Relaxed structures: P-6m2 MoC(10-10) on Fm-3m TiN(100)

9 cells of MoC(10-10) on 8 of TiN(100), with [1-210] along [001]; the film is strained by +0.1% and −3.0% in the plane and +0.8% along its normal. The learned potential PET-MAD placed the film on the substrate, for up to three pairs of terminations. DFT then relaxed up to 6 Å on each side of the interface, with the rest of the substrate held and the rest of the film rigid, and the same atoms of each slab alone.

The interface (45 C, 45 Mo, 48 N and 48 Ti atoms), relaxed in r2SCAN+rVV10:
186
Lattice="5.9858 5.9858 0 -5.9858 5.9858 0 0 0 38.4" pbc="T T F"
N -2.991 2.993 7.338
N 0.001 2.993 7.338
N -5.984 5.985 7.338
N -2.992 5.985 7.338
N 0.001 5.985 7.338
N 2.994 5.985 7.338
N -2.992 8.978 7.338
N 0.001 8.978 7.338
Ti -1.496 4.487 7.52
Ti 1.496 4.487 7.52
Ti -4.489 7.48 7.52
Ti -1.496 7.48 7.52
Ti 1.496 7.48 7.52
Ti 4.489 7.48 7.52
Ti -1.496 10.473 7.52
Ti 1.496 10.473 7.52
Ti -0.002 2.991 9.521
Ti 2.991 2.991 9.521
N -1.497 4.488 9.501
N 1.496 4.488 9.501
Ti -2.995 5.984 9.521
Ti -0.002 5.984 9.521
Ti 2.991 5.984 9.521
Ti 5.984 5.984 9.521
N -4.49 7.481 9.501
N -1.497 7.481 9.501
N 1.496 7.481 9.501
N 4.489 7.481 9.501
Ti -0.002 8.977 9.521
Ti 2.991 8.977 9.521
N -1.497 10.473 9.501
N 1.496 10.473 9.501
Ti 1.494 1.496 11.601
N -0.001 2.992 11.631
N 2.992 2.992 11.631
Ti -1.499 4.489 11.601
Ti 1.494 4.489 11.601
Ti 4.487 4.489 11.601
N -2.993 5.984 11.631
N -0.001 5.984 11.631
N 2.992 5.984 11.631
N 5.985 5.984 11.631
Ti -1.499 7.482 11.601
Ti 1.494 7.482 11.601
Ti 4.487 7.482 11.601
N -0.001 8.977 11.631
N 2.992 8.977 11.631
Ti 1.494 10.475 11.601
N -1.495 1.496 13.737
N 1.495 1.496 13.738
Ti -2.991 2.996 13.749
Ti -0.004 2.994 13.743
Ti 2.994 2.995 13.745
N -4.491 4.492 13.737
N -1.498 4.489 13.731
N 1.495 4.485 13.737
N 4.488 4.489 13.731
Ti -2.993 5.983 13.743
Ti -0.006 5.981 13.749
Ti 5.982 5.983 13.745
N -1.502 7.482 13.737
N 1.495 7.482 13.727
Ti 2.994 5.982 13.751
Ti -0.005 8.981 13.751
N -0.001 0 15.907
Ti -1.48 1.497 15.92
Ti 1.495 1.497 15.857
N -2.99 2.997 15.889
N -0.001 2.992 15.909
N 2.991 2.992 15.907
Ti -4.489 4.508 15.92
Ti 1.494 4.471 15.92
N -2.995 5.986 15.908
N -0.006 5.981 15.889
N 2.996 5.981 15.891
Ti -1.517 7.48 15.92
Ti 1.495 7.482 15.913
N -0.006 8.983 15.89
Ti -1.498 4.489 15.957
Ti 4.488 4.489 15.956
N 1.494 7.483 17.842
N 1.495 1.496 17.928
N -1.497 4.49 17.894
N 1.497 4.524 17.914
N 4.488 4.489 17.896
N -1.464 7.484 17.914
N 4.453 7.48 17.915
N 1.493 10.441 17.914
Ti -2.969 3.017 18.181
Ti -0.027 5.96 18.181
Ti 3.019 5.958 18.175
Ti -0.029 9.006 18.173
Ti 0.066 0.067 18.342
Ti 0.068 2.923 18.344
Ti 2.924 2.925 18.343
Ti -3.063 6.054 18.345
C -0.422 1.498 20.183
C 1.497 3.417 20.184
C -2.499 3.486 20.224
C -0.491 5.494 20.225
C 3.487 5.495 20.226
C -4.487 5.563 20.184
C -2.568 7.482 20.184
C -0.49 9.471 20.226
C 1.499 7.483 20.449
Mo -0.492 3.487 21.024
Mo 3.493 3.492 21.01
Mo -2.498 5.493 21.024
Mo 1.494 5.482 21.02
Mo -0.503 7.479 21.02
Mo 3.499 7.488 21.02
Mo 1.503 9.484 21.02
Mo -0.497 11.474 21.01
Mo 1.498 1.497 21.058
C 0.498 2.498 22.711
C -1.494 4.49 22.714
C 2.493 4.492 22.696
C -3.487 6.482 22.711
C 0.499 6.484 22.702
C 4.49 6.488 22.696
C -1.493 8.478 22.696
C 2.498 8.482 22.702
C 0.503 10.475 22.696
Mo 0.501 0.5 23.559
Mo -1.493 2.494 23.558
Mo 2.496 2.495 23.558
Mo -3.491 4.492 23.558
Mo 0.502 4.489 23.558
Mo 4.491 4.49 23.557
Mo -1.496 6.487 23.558
Mo 2.496 6.486 23.554
Mo 0.501 8.481 23.554
C -0.496 1.497 25.233
C -2.491 3.492 25.233
C 1.5 3.492 25.233
C -4.486 5.487 25.233
C -0.496 5.487 25.233
C 3.495 5.487 25.233
C -2.491 7.482 25.233
C 1.5 7.482 25.233
C -0.496 9.478 25.233
Mo 1.497 1.498 26.09
Mo -0.498 3.493 26.09
Mo 3.492 3.493 26.09
Mo -2.494 5.488 26.09
Mo 1.497 5.488 26.09
Mo 5.488 5.488 26.09
Mo -0.498 7.484 26.09
Mo 3.492 7.484 26.09
Mo 1.497 9.479 26.09
C 0.499 2.495 27.773
C -1.496 4.49 27.773
C 2.494 4.49 27.773
C -3.492 6.486 27.773
C 0.499 6.486 27.773
C 4.489 6.486 27.773
C -1.496 8.481 27.773
C 2.494 8.481 27.773
C 0.499 10.476 27.773
Mo 0.498 0.501 28.629
Mo -1.497 2.496 28.629
Mo 2.493 2.496 28.629
Mo -3.492 4.492 28.629
Mo 0.498 4.492 28.629
Mo 4.489 4.492 28.629
Mo -1.497 6.487 28.629
Mo 2.493 6.487 28.629
Mo 0.498 8.482 28.629
C -0.501 1.497 30.347
C -2.496 3.492 30.347
C 1.494 3.492 30.347
C -4.492 5.487 30.347
C -0.501 5.487 30.347
C 3.489 5.487 30.347
C -2.496 7.482 30.347
C 1.494 7.482 30.347
C -0.501 9.478 30.347
Mo 1.494 1.498 31.082
Mo -0.501 3.493 31.082
Mo 3.49 3.493 31.082
Mo -2.496 5.488 31.082
Mo 1.494 5.488 31.082
Mo 5.485 5.488 31.082
Mo -0.501 7.484 31.082
Mo 3.49 7.484 31.082
Mo 1.494 9.479 31.082

The strained slab of P-6m2 MoC(10-10) alone (45 C and 45 Mo atoms), relaxed in r2SCAN+rVV10:
90
Lattice="5.9858 5.9858 0 -5.9858 5.9858 0 0 0 24" pbc="T T F"
C -0.494 1.498 6.622
C -2.49 3.494 6.622
C 1.501 3.494 6.622
C -4.485 5.489 6.622
C -0.494 5.489 6.622
C 3.496 5.489 6.622
C -2.49 7.484 6.622
C 1.501 7.484 6.622
C -0.494 9.479 6.622
Mo -0.494 3.494 7.237
Mo -2.49 5.489 7.237
Mo 1.501 5.489 7.237
Mo -4.485 7.484 7.237
Mo -0.494 7.485 7.237
Mo 3.496 7.485 7.237
Mo -2.49 9.48 7.237
Mo 1.501 9.48 7.237
Mo -0.494 11.475 7.237
C 0.503 2.496 8.949
C -1.492 4.491 8.949
C 2.499 4.491 8.949
C -3.487 6.487 8.949
C 0.503 6.487 8.949
C 4.494 6.487 8.949
C -1.492 8.482 8.949
C 2.499 8.482 8.949
C 0.503 10.477 8.949
Mo -1.492 2.497 9.786
Mo -3.487 4.492 9.786
Mo 0.503 4.492 9.786
Mo -5.483 6.487 9.786
Mo -1.492 6.487 9.786
Mo 2.498 6.487 9.786
Mo -3.487 8.482 9.786
Mo 0.503 8.482 9.786
Mo -1.492 10.478 9.786
C -0.493 1.499 11.463
C -2.489 3.494 11.463
C 1.502 3.494 11.463
C -4.484 5.489 11.463
C -0.493 5.489 11.463
C 3.497 5.489 11.463
C -2.489 7.484 11.463
C 1.502 7.484 11.463
C -0.493 9.48 11.463
Mo 1.499 1.5 12.32
Mo -0.496 3.495 12.32
Mo 3.495 3.495 12.32
Mo -2.491 5.49 12.32
Mo 1.499 5.49 12.32
Mo 5.49 5.49 12.32
Mo -0.496 7.486 12.32
Mo 3.495 7.485 12.32
Mo 1.499 9.481 12.32
C 0.501 2.497 14.002
C -1.494 4.492 14.002
C 2.497 4.492 14.002
C -3.489 6.488 14.002
C 0.501 6.488 14.002
C 4.492 6.488 14.002
C -1.494 8.483 14.002
C 2.497 8.483 14.002
C 0.501 10.478 14.002
Mo 0.501 0.503 14.859
Mo -1.495 2.498 14.859
Mo 2.496 2.498 14.859
Mo -3.49 4.494 14.859
Mo 0.501 4.494 14.859
Mo 4.491 4.494 14.859
Mo -1.495 6.489 14.859
Mo 2.496 6.489 14.859
Mo 0.501 8.484 14.859
C -0.499 1.498 16.576
C -2.494 3.494 16.576
C 1.496 3.494 16.576
C -4.489 5.489 16.576
C -0.499 5.489 16.576
C 3.492 5.489 16.576
C -2.494 7.484 16.576
C 1.496 7.484 16.576
C -0.499 9.479 16.576
Mo 1.497 1.5 17.312
Mo -0.499 3.495 17.312
Mo 3.492 3.495 17.312
Mo -2.494 5.49 17.312
Mo 1.497 5.49 17.312
Mo 5.487 5.49 17.312
Mo -0.499 7.486 17.312
Mo 3.492 7.486 17.312
Mo 1.497 9.481 17.312
